Relaxed surfaces of La13Ba3Bi12 (R3)

Miller indices refer to the conventional cell with roughly a = 14.0 Å, c = 17.2 Å. A slab's termination, or an adsorbate's site, needn't be the most stable one. Unless it was free, the lattice is the bulk crystal's, which may come from another functional.

A (10-11) slab (3 Ba, 12 Bi and 13 La atoms, net moment 6.4 μB), relaxed in RPBE with the first 11 atoms held:
28
Lattice="10.1586 0 0 -0.028 10.1586 0 0 0 25.3199" pbc="T T F"
Bi 7.589 1.161 11.144
Bi 2.395 3.748 11.168
La 0.659 0.66 11.843
La 9.397 4.318 11.888
Bi 10.098 7.589 12.341
La 3.166 6.88 12.994
La 6.85 8.325 12.978
Bi 3.714 10.14 13.586
Bi 6.218 5.079 13.785
La 6.872 1.805 14.371
La 3.199 3.207 14.397
La 8.739 1.858 8.245
La 1.488 3.023 8.247
Bi 9.119 5.157 8.512
Bi 1.092 9.934 8.506
La 1.79 6.901 9.543
La 8.272 8.257 9.476
Bi 5.012 7.669 10.056
Ba 5.76 4.378 10.194
La 4.26 0.585 10.374
Bi 10.145 2.391 14.707
La 0.297 9.295 15.215
Ba 9.157 5.371 16.133
Bi 2.218 6.768 16.291
Bi 7.458 8.625 16.338
La 5.253 5.988 16.678
Ba 4.267 9.829 17.093
Bi 5.347 2.883 17.171

A (10-11) slab (3 Ba, 12 Bi and 13 La atoms, net moment 6.4 μB), relaxed in RPBE with the first 18 atoms held:
28
Lattice="10.1586 0 0 -0.028 10.1586 0 0 0 25.3199" pbc="T T F"
La 8.739 1.858 6.995
La 1.488 3.023 6.997
Bi 9.119 5.157 7.262
Bi 1.092 9.934 7.256
La 8.272 8.257 8.226
La 1.79 6.901 8.293
Bi 5.012 7.669 8.806
Ba 5.76 4.378 8.944
La 4.26 0.585 9.124
Bi 7.589 1.161 9.894
Bi 2.395 3.748 9.918
La 0.659 0.66 10.593
La 9.397 4.318 10.638
Bi 10.098 7.589 11.091
La 3.166 6.88 11.744
La 6.85 8.325 11.728
Bi 3.714 10.14 12.336
Bi 6.218 5.079 12.535
La 6.922 1.804 13.27
La 3.167 3.176 13.251
Bi 10.15 2.395 13.486
La 0.326 9.295 13.959
Ba 9.171 5.413 14.863
Bi 2.234 6.755 15.045
Bi 7.465 8.658 15.086
La 5.27 5.991 15.427
Ba 4.254 9.814 15.863
Bi 5.321 2.89 15.991

A (10-11) slab (3 Ba, 12 Bi and 13 La atoms, net moment 6.3 μB), relaxed in RPBE with the first 17 atoms held:
28
Lattice="10.1586 0 0 -0.028 10.1586 0 0 0 25.3199" pbc="T T F"
Bi 5.347 2.883 6.899
Ba 4.267 9.829 6.977
La 5.253 5.988 7.392
Bi 7.458 8.625 7.732
Bi 2.218 6.768 7.779
Ba 9.157 5.371 7.937
La 0.297 9.295 8.855
Bi 10.145 2.391 9.363
La 6.872 1.805 9.699
La 3.199 3.207 9.673
Bi 6.218 5.079 10.285
Bi 3.714 10.14 10.484
La 3.166 6.88 11.076
La 6.85 8.325 11.092
Bi 10.098 7.589 11.729
La 0.659 0.66 12.227
La 9.397 4.318 12.182
Bi 2.5 3.84 12.78
Bi 7.507 1.192 12.91
La 4.236 0.598 13.688
Ba 5.791 4.407 13.905
Bi 5.028 7.693 14.017
La 1.813 6.928 14.517
La 8.28 8.289 14.587
Bi 9.154 5.192 15.55
Bi 1.109 9.953 15.562
La 1.527 3.049 15.691
La 8.777 1.896 15.763

A (10-11) slab with N added as an adsorbate (3 Ba, 12 Bi, 13 La and 1 N atoms, net moment 5.1 μB), relaxed in RPBE with the first 17 atoms held:
29
Lattice="10.1586 0 0 -0.028 10.1586 0 0 0 25.3199" pbc="T T F"
Bi 5.347 2.883 6.899
Ba 4.267 9.829 6.977
La 5.253 5.988 7.392
Bi 7.458 8.625 7.732
Bi 2.218 6.768 7.779
Ba 9.157 5.371 7.937
La 0.297 9.295 8.855
Bi 10.145 2.391 9.363
La 6.872 1.805 9.699
La 3.199 3.207 9.673
Bi 6.218 5.079 10.285
Bi 3.714 10.14 10.484
La 3.166 6.88 11.076
La 6.85 8.325 11.092
Bi 10.098 7.589 11.729
La 0.659 0.66 12.227
La 9.397 4.318 12.182
Bi 7.575 1.231 12.842
Bi 2.426 3.891 12.799
Ba 5.733 4.267 13.849
Bi 4.938 7.524 13.857
La 1.707 6.92 14.571
La 4.95 0.335 14.917
La 8.018 8.341 14.94
Bi 9.129 5.061 15.577
La 1.615 3.105 15.739
Bi 1.018 10.03 15.655
N 6.878 10.08 15.949
La 8.324 1.636 16.022
